Relaxed structures from a DFT study of interstitial H near the interface of amorphous HfO2 on amorphous InGa3Zn2O8

They can include metastable forms and reference structures, such as a clean host or a free molecule. Learned potentials proposed many of the starting structures, and made any amorphous part.

A periodic cell (Ga30HHf40In10O160Zn20, net moment 1 μB), relaxed in r2SCAN:
261
Lattice="11 0 0 0 11 0 0 0 25.96" pbc="T T T"
Ga 0.859 4.839 0.199
O 0.621 1.321 0.368
Ga 1.81 9.34 0.543
O 4.512 5.728 0.716
O 4.273 10.979 0.651
O 0.564 8.008 0.789
O 3.452 8.448 0.9
Zn 4.76 1.879 0.986
O 10.26 5.817 0.951
In 9.722 2.429 1.084
O 7.677 9.959 1.32
Zn 7.27 0.848 1.718
O 1.824 5.492 1.684
O 7.17 5.855 1.702
Zn 7.076 7.96 1.782
In 9.77 9.816 1.827
O 1.019 10.345 1.921
Ga 1.388 1.279 2.123
O 6.217 2.602 2.129
Zn 5.717 4.556 2.092
Ga 4.491 9.761 2.086
O 3.144 2.011 2.168
Ga 0.498 6.763 2.269
O 9.04 7.781 2.308
O 0.576 3.022 2.374
O 9.325 0.856 2.466
O 8.879 3.707 2.544
Ga 8.889 5.589 2.514
In 3.458 6.754 2.452
Zn 2.62 3.823 2.692
O 5.224 8.063 2.841
O 5.75 0.043 2.982
O 1.697 7.846 3.153
O 4.233 4.883 3.361
O 3.325 10.148 3.466
Zn 7.557 2.824 3.627
O 10.579 5.785 3.561
Zn 4.035 0.992 3.697
Ga 1.486 9.652 3.725
Ga 0.154 4.055 3.884
O 10.301 9.628 3.982
O 1.163 0.744 4.052
O 8.156 6.045 4.26
In 10.074 0.781 4.503
In 9.055 7.935 4.478
Ga 6.731 10.632 4.463
O 1.889 4.247 4.561
Ga 5.441 7.866 4.693
O 7.095 8.866 4.677
O 8.003 0.963 4.925
O 3.458 6.879 4.858
O 10.212 2.954 5.022
O 6.587 3.539 5.08
Ga 3.462 5.029 5.147
O 3.681 1.95 5.263
Ga 7.203 5.172 5.518
O 1.608 9.313 5.592
O 5.881 6.416 5.699
O 5.872 0.202 5.993
In 1.896 1.233 6.013
Ga 2.743 8.009 6.102
Zn 5.058 2.883 6.156
O 4.557 8.674 6.327
O 9.703 7.89 6.462
O 10.807 0.31 6.558
Zn 10.997 9.3 6.673
Ga 7.45 1.084 6.761
Ga 10.414 3.365 6.796
O 4.065 4.513 6.831
Ga 4.724 10.357 7.118
O 7.934 5.162 7.237
O 1.048 2.666 7.301
O 10.522 5.124 7.285
O 3.021 0.007 7.404
Zn 5.627 7.217 7.385
O 6.293 2.291 7.571
O 9.066 2.271 7.565
Ga 9.127 6.568 7.597
O 2.01 7.41 7.69
O 8.295 10.717 7.795
Ga 9.917 0.588 8.213
Zn 0.995 5.796 8.172
O 7.367 7.585 8.282
In 7.67 3.592 8.642
O 5.743 10.318 8.642
O 0.352 9.795 8.675
Ga 4.198 4.654 8.753
Ga 7.429 9.381 8.832
O 4.508 6.659 8.861
Ga 2.163 10.332 8.892
Zn 1.741 2.645 9.015
O 3.744 2.869 9.149
Zn 5.41 1.576 9.173
O 10.142 6.878 9.23
Ga 2.814 7.38 9.431
O 6.005 4.636 9.559
O 2.361 5.447 9.581
O 3.408 9.163 9.603
O 1.906 0.771 9.965
Ga 10.712 8.65 10.032
O 9.859 0.952 10.058
O 7.098 2.123 10.12
In 6.274 6.658 10.136
O 8.92 9.232 10.168
O 8.991 4.025 10.358
O 6.439 8.81 10.518
Ga 9.651 5.729 10.597
O 1.316 7.796 10.613
Ga 4.849 9.89 10.627
O 4.79 0.705 10.743
O 1.176 3.132 10.793
Ga 8.269 1.061 11.015
Zn 0.457 0.429 11.138
In 3.275 2 11.207
O 8.062 6.359 11.286
Ga 1.879 4.822 11.396
Zn 7.285 3.601 11.54
O 3.558 4.03 11.705
O 0.021 5.313 11.713
Ga 7.891 9.104 11.707
O 5.092 6.684 11.864
O 0.083 9.598 11.871
In 10.325 3.134 12.066
H 7.974 6.83 12.181
O 7.584 10.824 12.235
O 4.603 9.412 12.386
O 8.367 2.176 12.525
Ga 4.755 5.061 12.532
Ga 1.163 8.051 12.498
O 0.013 1.281 12.839
O 2.134 6.331 12.836
O 2.848 0.947 12.952
O 6.278 4.162 13.005
O 7.702 8 13.132
Zn 5.706 8.045 13.168
O 1.297 3.707 13.387
O 10.625 7.413 13.418
Zn 10.416 10.425 13.488
Zn 3.515 10.233 13.63
O 9.726 4.226 13.831
Hf 0.291 5.52 13.893
O 2.148 8.643 14.045
Hf 7.411 0.911 14.126
Hf 1.594 1.924 14.136
O 4.308 5.265 14.379
Zn 9.052 7.559 14.574
O 5.729 2.071 14.739
Hf 3.205 6.952 14.713
O 8.922 10.724 14.699
O 4.973 7.962 14.948
Hf 5.749 4.064 15.068
O 0.539 10.798 15.072
O 6.148 10.651 15.275
O 8.479 2.184 15.366
O 1.69 5.707 15.386
O 3.051 2.465 15.522
O 3.325 10.597 15.528
O 7.331 5.125 15.619
O 10.098 5.99 15.634
O 0.427 2.18 15.795
Hf 9.139 4.146 15.824
Hf 9.945 0.867 16.119
Hf 4.603 1.017 16.137
O 7.995 8.033 16.071
Hf 1.601 9.481 16.162
Hf 6.168 8.904 16.441
O 2.747 7.711 16.602
O 0.019 8.142 16.704
O 5.415 3.96 17.049
O 10.963 4.139 17.053
Hf 0.702 6.235 17.101
Hf 1.835 3.009 17.173
O 5.503 7.2 17.546
O 10.095 10.406 17.51
O 5.953 1.214 17.627
O 8.435 4.273 17.727
Hf 9.143 8.518 17.746
Hf 6.84 5.621 17.832
O 9.525 1.847 17.895
O 3.499 1.888 17.907
O 4.933 9.729 17.93
O 7.48 9.689 17.939
O 2.137 10.146 17.895
O 2.193 4.846 18.022
Hf 3.702 8.082 18.452
O 1.044 1.817 18.59
O 8.249 6.861 18.64
Hf 5.278 2.847 18.825
Hf 10.06 3.659 18.906
O 10.755 5.779 18.904
O 1.665 7.522 18.974
Hf 6.409 10.952 19.247
Hf 10.07 0.434 19.271
Hf 2.67 0.521 19.34
O 6.073 4.77 19.446
O 10.145 8.453 19.54
O 3.848 6.465 19.687
O 6.921 2.097 19.805
Hf 1.786 5.633 19.934
O 4.628 0.941 20.004
O 3.248 9.426 20.093
O 8.364 10.819 20.135
O 0.776 10.798 20.185
O 0.722 3.924 20.33
O 8.845 4.54 20.253
O 4.176 3.449 20.441
Hf 9.47 6.509 20.444
O 9.846 2.102 20.475
Hf 0.975 8.782 20.52
O 6.14 9.754 20.95
O 2.354 1.625 21.145
Hf 4.743 5.322 21.204
Hf 7.627 3.256 21.294
O 0.415 6.801 21.261
O 8.05 7.688 21.298
Hf 0.548 2.314 21.546
O 2.658 5.594 21.755
Hf 8.113 9.628 21.817
Hf 4.365 9.046 21.874
O 10.274 9.478 21.931
Hf 4.204 2.016 22.016
O 6.645 4.896 21.992
O 5.301 7.184 22.019
O 2.28 8.44 22.157
O 9.153 5.721 22.45
O 6.226 2.138 22.497
O 4.209 10.964 22.517
O 4.243 3.977 22.909
Hf 7.25 6.672 22.942
O 8.699 2.826 22.952
O 0.467 3.494 23.134
Hf 1.624 6.759 23.089
O 0.423 0.94 23.227
O 7.235 8.692 23.499
O 8.676 10.762 23.493
Hf 10.667 10.152 23.749
Hf 9.635 4.405 23.898
O 3.16 1.715 24.02
O 0.3 8.191 23.953
O 4.285 8.922 24.011
Hf 7.098 2.189 24.405
O 3.104 6.362 24.4
O 0.312 5.787 24.523
O 5.8 5.958 24.456
Hf 3.91 10.858 24.556
O 6.058 0.299 24.67
Hf 1.258 2.184 24.666
O 8.495 6.503 24.717
Hf 4.138 4.478 24.803
O 1.907 10.274 24.936
O 8.024 3.902 25.09
Hf 7.495 9.966 25.157
O 5.415 2.99 25.395
Hf 10.182 7.354 25.404
Hf 4.642 7.451 25.354
O 10.666 3.49 25.524
O 2.324 3.82 25.477
O 9.602 9.406 25.514
Zn 7.183 5.465 25.81
O 8.199 1.246 25.87
O 6.301 8.376 25.952

A periodic cell (Ga30HHf40In10O160Zn20, net moment 1 μB), relaxed in r2SCAN:
261
Lattice="11 0 0 0 11 0 0 0 25.96" pbc="T T T"
Ga 0.886 4.827 0.203
O 0.657 1.321 0.365
Ga 1.833 9.341 0.546
O 4.292 10.98 0.645
O 4.538 5.723 0.716
O 0.586 8.008 0.788
O 10.289 5.811 0.943
O 3.477 8.448 0.897
Zn 4.784 1.877 0.993
In 9.749 2.435 1.09
O 7.701 9.958 1.308
Zn 7.297 0.848 1.717
O 1.852 5.493 1.681
O 7.192 5.859 1.704
Zn 7.094 7.964 1.788
In 9.793 9.815 1.827
O 1.041 10.347 1.919
Ga 1.413 1.283 2.126
O 6.239 2.61 2.125
Zn 5.735 4.564 2.101
Ga 4.511 9.768 2.089
O 3.167 2.018 2.169
Ga 0.522 6.763 2.267
O 9.059 7.78 2.309
O 0.598 3.031 2.364
O 9.342 0.858 2.461
O 8.896 3.713 2.542
Ga 8.905 5.596 2.527
In 3.48 6.761 2.461
Zn 2.657 3.828 2.708
O 5.242 8.072 2.849
O 5.77 0.049 2.975
O 1.717 7.852 3.149
O 4.256 4.905 3.376
O 3.342 10.156 3.465
Zn 7.573 2.832 3.633
O 10.597 5.79 3.554
Zn 4.055 0.996 3.705
Ga 1.501 9.657 3.729
Ga 0.179 4.062 3.878
O 1.173 0.752 4.046
O 10.317 9.639 3.977
O 8.174 6.054 4.273
In 10.081 0.794 4.505
In 9.068 7.95 4.481
Ga 6.745 10.647 4.467
O 1.911 4.266 4.557
Ga 5.449 7.886 4.711
O 7.107 8.882 4.678
O 8.005 0.992 4.919
O 3.464 6.904 4.878
O 10.24 2.965 5.018
O 6.597 3.561 5.077
Ga 3.474 5.056 5.168
O 3.683 1.976 5.251
Ga 7.207 5.192 5.53
O 1.62 9.329 5.596
O 5.88 6.431 5.711
O 5.866 0.227 5.981
In 1.9 1.252 6.007
Zn 5.061 2.905 6.147
Ga 2.759 8.034 6.13
O 4.575 8.694 6.355
O 9.727 7.912 6.454
O 10.806 0.335 6.554
Zn 0.005 9.331 6.678
Ga 7.432 1.123 6.76
Ga 10.438 3.405 6.79
O 4.07 4.524 6.853
Ga 4.733 10.385 7.128
O 1.061 2.68 7.298
O 7.897 5.211 7.27
O 10.505 5.158 7.278
O 3.028 0.039 7.404
Zn 5.653 7.225 7.414
O 9.072 2.324 7.548
O 6.277 2.332 7.57
Ga 9.092 6.629 7.609
O 2.034 7.45 7.723
O 8.284 10.764 7.78
Ga 9.9 0.64 8.199
Zn 0.925 5.898 8.218
O 7.381 7.659 8.251
In 7.678 3.609 8.642
O 0.372 9.826 8.671
O 5.739 10.436 8.662
Ga 4.207 4.668 8.773
O 4.541 6.643 8.894
Ga 7.416 9.437 8.863
Ga 2.179 10.344 8.89
Zn 1.771 2.641 9.006
Zn 5.402 1.554 9.194
O 3.753 2.896 9.217
O 10.186 6.91 9.199
Ga 2.84 7.408 9.465
O 2.349 5.492 9.593
O 3.442 9.192 9.594
O 6.009 4.599 9.663
O 1.932 0.78 9.979
O 9.882 1.031 10.036
O 7.157 2.021 10.035
Ga 10.691 8.676 9.999
O 8.917 9.326 10.131
In 6.294 6.65 10.213
O 8.859 4.153 10.43
O 6.381 8.835 10.512
Ga 9.535 5.877 10.644
O 1.315 7.855 10.638
O 1.12 3.169 10.745
Ga 4.838 9.935 10.685
O 4.807 0.765 10.859
Ga 8.274 0.931 11.007
Zn 0.463 0.392 11.11
O 8.129 6.841 11.221
In 3.231 2.019 11.278
Ga 1.798 4.859 11.334
Zn 7.066 3.445 11.437
O 10.956 5.36 11.685
Ga 7.923 8.795 11.684
O 3.426 4.044 11.84
In 10.226 3.128 11.898
O 5.004 6.703 11.882
O 0.008 9.593 11.897
O 7.688 10.667 12.203
O 4.453 9.441 12.414
O 8.211 2.121 12.497
Ga 1.066 8.078 12.528
Ga 4.696 5.082 12.571
O 10.816 1.252 12.72
O 2.042 6.351 12.877
O 2.595 0.975 12.965
O 6.256 4.178 12.961
Zn 5.614 8.106 13.177
O 0.947 3.658 13.384
H 8.502 4.76 13.409
O 7.517 8.253 13.382
Zn 10.169 10.474 13.399
O 10.523 7.406 13.468
O 9.356 4.367 13.649
Zn 3.337 10.28 13.626
Hf 0.256 5.528 13.874
Hf 7.245 0.838 14.036
O 2.019 8.662 14.104
Hf 1.27 1.852 14.185
O 4.335 5.271 14.438
Zn 8.883 7.526 14.515
O 5.478 2.008 14.644
Hf 3.156 6.96 14.724
O 8.766 10.672 14.701
Hf 5.783 4 15.039
O 4.888 7.981 14.981
O 0.449 10.977 15.112
O 6.032 10.621 15.281
O 8.108 2.118 15.381
O 10.665 2.406 15.4
O 1.684 5.656 15.36
O 3.21 10.585 15.547
O 2.658 2.377 15.598
O 7.372 5.023 15.605
O 10.153 5.759 15.643
Hf 9.211 3.929 15.891
Hf 9.696 0.826 16.097
Hf 4.567 0.935 16.142
O 7.959 7.833 16.163
Hf 1.469 9.518 16.186
Hf 6.166 8.849 16.416
O 2.643 7.694 16.605
O 10.957 8.053 16.672
O 5.387 3.899 16.999
O 0.09 4.008 17.149
Hf 0.731 6.189 17.086
Hf 1.931 3.05 17.336
O 5.487 7.18 17.534
O 10.203 10.354 17.465
O 5.969 1.185 17.601
O 8.503 4.261 17.714
Hf 6.886 5.637 17.746
Hf 9.153 8.475 17.748
O 7.53 9.723 17.847
O 9.462 1.811 17.893
O 3.546 1.867 17.944
O 4.947 9.715 17.892
O 2.172 10.048 17.917
O 2.299 4.915 18.038
Hf 3.675 8.095 18.424
O 1.039 1.682 18.512
O 8.257 6.832 18.672
Hf 5.341 2.833 18.798
Hf 10.091 3.608 18.94
O 10.777 5.744 18.901
O 1.663 7.524 19.005
Hf 10.145 0.392 19.225
Hf 6.464 10.946 19.222
Hf 2.729 0.447 19.351
O 6.106 4.774 19.363
O 10.154 8.432 19.541
O 3.861 6.498 19.702
O 6.977 2.08 19.787
Hf 1.807 5.645 19.949
O 4.688 0.912 20
O 3.299 9.426 20.096
O 8.423 10.784 20.097
O 0.822 10.771 20.204
O 0.812 3.853 20.256
O 8.885 4.503 20.267
O 4.245 3.432 20.424
Hf 9.482 6.481 20.444
O 9.919 2.051 20.459
Hf 0.977 8.761 20.547
O 6.186 9.738 20.923
O 2.406 1.601 21.107
Hf 4.773 5.321 21.168
Hf 7.641 3.238 21.303
O 0.427 6.766 21.275
O 8.085 7.675 21.303
Hf 0.6 2.272 21.543
O 2.687 5.569 21.756
Hf 8.149 9.617 21.803
Hf 4.412 9.029 21.868
O 10.313 9.452 21.934
Hf 4.248 2.001 22.004
O 6.668 4.89 21.954
O 5.335 7.167 22.018
O 2.317 8.412 22.144
O 6.261 2.119 22.493
O 9.163 5.701 22.452
O 4.252 10.949 22.51
O 8.73 2.806 22.943
O 4.28 3.963 22.894
Hf 7.269 6.665 22.944
O 0.497 3.479 23.108
Hf 1.658 6.741 23.096
O 0.465 0.922 23.217
O 7.248 8.69 23.481
O 8.712 10.746 23.482
Hf 10.703 10.136 23.754
Hf 9.668 4.386 23.886
O 3.188 1.702 24
O 0.343 8.179 23.956
O 4.31 8.908 24.008
Hf 7.125 2.18 24.411
O 3.136 6.35 24.399
O 0.336 5.772 24.514
O 5.827 5.944 24.452
Hf 3.938 10.845 24.551
O 6.089 0.289 24.669
Hf 1.292 2.177 24.663
O 8.514 6.52 24.716
Hf 4.173 4.468 24.788
O 1.93 10.267 24.931
O 8.046 3.907 25.068
Hf 7.523 9.952 25.147
O 5.441 2.977 25.387
Hf 10.212 7.341 25.402
Hf 4.667 7.441 25.362
O 10.694 3.479 25.514
O 2.352 3.814 25.462
O 9.631 9.397 25.506
Zn 7.218 5.466 25.814
O 8.232 1.251 25.866
O 6.331 8.364 25.944

A periodic cell (Ga30HHf40In10O160Zn20, charge -1), relaxed in r2SCAN:
261
Lattice="11 0 0 0 11 0 0 0 25.96" pbc="T T T"
O 6.258 8.395 -0.002
Ga 0.861 4.831 0.182
O 0.637 1.343 0.385
Ga 1.799 9.367 0.551
O 4.275 -0.001 0.659
O 4.502 5.737 0.737
O 0.467 8.11 0.837
O 10.275 5.833 0.926
O 3.43 8.462 0.904
Zn 4.78 1.893 0.998
In 9.742 2.459 1.1
O 7.697 9.974 1.285
Zn 7.295 0.867 1.696
O 1.827 5.53 1.653
O 7.169 5.867 1.695
Zn 7.067 7.984 1.769
In 9.79 9.818 1.794
O 1.062 10.392 1.934
Ga 1.413 1.317 2.13
O 6.228 2.643 2.14
Zn 5.702 4.588 2.088
Ga 4.493 9.794 2.094
O 3.166 2.051 2.179
Ga 0.501 6.788 2.251
O 9.002 7.783 2.319
O 0.59 3.067 2.367
O 9.336 0.871 2.451
Ga 8.873 5.633 2.544
In 3.459 6.783 2.473
O 8.894 3.745 2.556
Zn 2.633 3.864 2.701
O 5.225 8.1 2.842
O 5.768 0.087 2.962
O 1.703 7.874 3.135
O 4.233 4.927 3.379
O 10.579 5.823 3.542
O 3.344 10.185 3.487
Zn 7.546 2.902 3.643
Zn 4.049 1.033 3.722
Ga 1.488 9.682 3.723
Ga 0.154 4.097 3.88
O 10.303 9.671 3.928
O 1.172 0.801 4.045
O 8.155 6.074 4.294
In 10.083 0.823 4.491
O 1.89 4.305 4.548
In 9.04 7.988 4.467
Ga 6.747 10.717 4.461
Ga 5.45 7.932 4.7
O 7.09 8.948 4.66
O 8.018 1.055 4.907
O 3.456 6.934 4.869
O 10.247 3.003 5.041
O 6.607 3.617 5.114
Ga 3.451 5.086 5.17
O 3.675 2.03 5.262
Ga 7.22 5.243 5.606
O 1.582 9.347 5.573
O 5.885 6.489 5.713
O 5.858 0.348 5.938
In 1.877 1.313 6.002
Ga 2.74 8.072 6.111
Zn 5.062 2.948 6.19
O 4.559 8.768 6.291
O 9.691 7.978 6.402
O 10.811 0.378 6.518
Zn 10.992 9.35 6.705
Ga 7.473 1.223 6.754
Ga 10.443 3.491 6.812
O 4.067 4.573 6.835
Ga 4.714 10.466 7.052
O 1.032 2.687 7.323
O 10.519 5.226 7.292
O 7.913 5.284 7.341
O 2.997 0.065 7.356
Zn 5.604 7.315 7.393
O 6.337 2.416 7.585
O 9.1 2.403 7.594
Ga 9.099 6.738 7.661
O 2.027 7.53 7.7
O 8.332 10.857 7.732
Ga 9.964 0.699 8.208
O 7.356 7.79 8.156
Zn 0.792 6.051 8.402
O 5.765 10.523 8.535
O 0.339 9.963 8.669
In 7.718 3.674 8.768
Ga 4.187 4.7 8.779
Ga 7.394 9.548 8.794
O 4.521 6.699 8.867
Ga 2.179 10.38 8.871
Zn 1.778 2.698 9.01
O 10.267 7.191 9.035
O 3.772 2.882 9.092
Zn 5.492 1.544 9.156
Ga 2.831 7.447 9.426
O 3.473 9.236 9.513
O 5.988 4.668 9.557
O 2.325 5.527 9.588
O 1.983 0.793 9.991
Ga 10.631 8.74 9.981
O 9.988 1.153 10.058
O 7.228 1.975 10.072
In 6.352 6.699 10.083
O 8.836 9.674 10.127
O 6.343 8.89 10.415
O 1.36 7.946 10.582
O 8.705 4.177 10.682
Ga 4.807 9.926 10.691
O 4.846 0.741 10.777
O 1.196 3.162 10.772
O 8.265 7.131 10.829
Ga 8.35 0.783 10.957
Zn 0.523 0.41 11.141
In 3.338 2.062 11.177
Ga 1.861 4.856 11.401
O 3.612 4.114 11.537
Zn 7.192 3.237 11.642
Ga 9.105 5.765 11.641
Ga 7.86 8.888 11.619
O 10.917 5.238 11.749
O 10.978 9.592 11.814
In 10.311 3.037 11.934
O 5.275 6.645 11.869
O 7.501 10.698 12.219
O 4.43 9.317 12.369
O 8.468 1.953 12.501
Ga 4.817 5.039 12.479
Ga 1.122 8.026 12.458
O 2.12 6.34 12.768
O 0.157 1.264 12.861
O 2.975 1.025 12.959
O 6.152 3.912 13.017
H 8.517 5.683 13.106
Zn 5.691 8.074 13.171
O 1.538 3.792 13.314
O 7.597 8.243 13.3
O 10.626 7.357 13.399
Zn 10.375 10.379 13.459
Zn 3.432 10.226 13.628
O 10.007 3.872 13.942
Hf 0.293 5.439 13.871
O 2.109 8.606 14.036
Hf 7.423 0.75 14.078
Hf 1.716 2.038 14.081
O 4.297 5.249 14.303
Zn 8.887 7.36 14.431
Hf 3.185 6.919 14.662
O 8.904 10.617 14.714
O 5.775 1.938 14.768
O 4.932 7.913 14.948
Hf 5.578 3.911 15.082
O 0.416 10.556 15.082
O 6.112 10.531 15.273
O 8.521 2.055 15.353
O 1.692 5.661 15.35
O 3.225 2.55 15.511
O 3.226 10.604 15.515
O 7.244 4.919 15.576
O 10.054 5.872 15.579
O 0.643 1.947 15.813
Hf 9.084 4.023 15.774
Hf 9.991 0.766 16.081
Hf 4.64 0.885 16.135
O 7.978 7.824 16.104
Hf 1.571 9.38 16.161
Hf 6.187 8.782 16.404
O 2.754 7.643 16.586
O 0.006 8.013 16.738
O 10.969 4.001 16.996
Hf 0.654 6.1 17.047
O 5.38 3.919 17.098
Hf 1.894 2.915 17.172
O 10.073 10.315 17.504
O 5.991 1.157 17.624
O 5.5 7.124 17.554
O 8.456 4.209 17.721
Hf 9.14 8.412 17.717
Hf 6.838 5.531 17.804
O 3.518 1.766 17.886
O 9.582 1.77 17.868
O 7.479 9.596 17.907
O 4.925 9.681 17.866
O 2.127 10.042 17.912
O 2.173 4.776 18.001
Hf 3.701 8.028 18.42
O 1.088 1.761 18.631
O 8.241 6.773 18.668
Hf 5.29 2.768 18.826
Hf 10.083 3.583 18.878
O 10.759 5.698 18.885
O 1.682 7.47 18.998
Hf 10.082 0.359 19.247
Hf 6.422 10.872 19.201
Hf 2.686 0.434 19.329
O 6.129 4.681 19.463
O 10.137 8.373 19.536
O 3.858 6.378 19.647
O 6.938 2.037 19.804
Hf 1.794 5.579 19.909
O 4.647 0.886 19.993
O 3.29 9.371 20.086
O 8.364 10.752 20.099
O 0.779 10.732 20.192
O 0.742 3.866 20.331
O 8.895 4.473 20.274
O 9.871 2.027 20.446
O 4.175 3.399 20.43
Hf 9.46 6.456 20.434
Hf 0.967 8.717 20.496
O 6.136 9.695 20.911
O 2.379 1.536 21.149
Hf 4.744 5.283 21.181
Hf 7.606 3.239 21.263
O 0.406 6.742 21.261
O 8.051 7.645 21.309
Hf 0.574 2.238 21.503
O 2.667 5.566 21.739
Hf 8.096 9.591 21.793
Hf 4.376 9.013 21.867
O 10.252 9.424 21.923
Hf 4.215 1.974 22.005
O 6.641 4.878 21.998
O 5.281 7.144 22.007
O 2.28 8.407 22.136
O 6.225 2.119 22.498
O 9.133 5.706 22.495
O 4.252 10.933 22.526
O 8.705 2.771 22.909
O 4.241 3.946 22.902
Hf 7.227 6.657 22.951
O 0.494 3.432 23.104
Hf 1.63 6.734 23.066
O 0.42 0.906 23.225
O 7.135 8.706 23.452
O 8.656 10.733 23.466
Hf 10.652 10.124 23.721
Hf 9.685 4.319 23.82
O 3.176 1.691 24.012
O 0.344 8.187 23.966
O 4.25 8.897 24.018
Hf 7.104 2.205 24.396
O 3.093 6.336 24.402
O 0.299 5.767 24.491
O 5.781 5.95 24.468
Hf 3.928 10.839 24.56
O 6.077 0.305 24.693
Hf 1.276 2.147 24.657
O 8.423 6.688 24.749
Hf 4.14 4.467 24.784
O 1.917 10.301 24.949
O 8.025 3.967 24.989
Hf 7.486 9.93 25.121
O 5.428 2.998 25.4
Hf 10.185 7.34 25.381
Hf 4.614 7.438 25.369
O 10.669 3.481 25.506
O 2.325 3.803 25.464
O 9.594 9.416 25.478
Zn 7.22 5.497 25.799
O 8.218 1.327 25.877
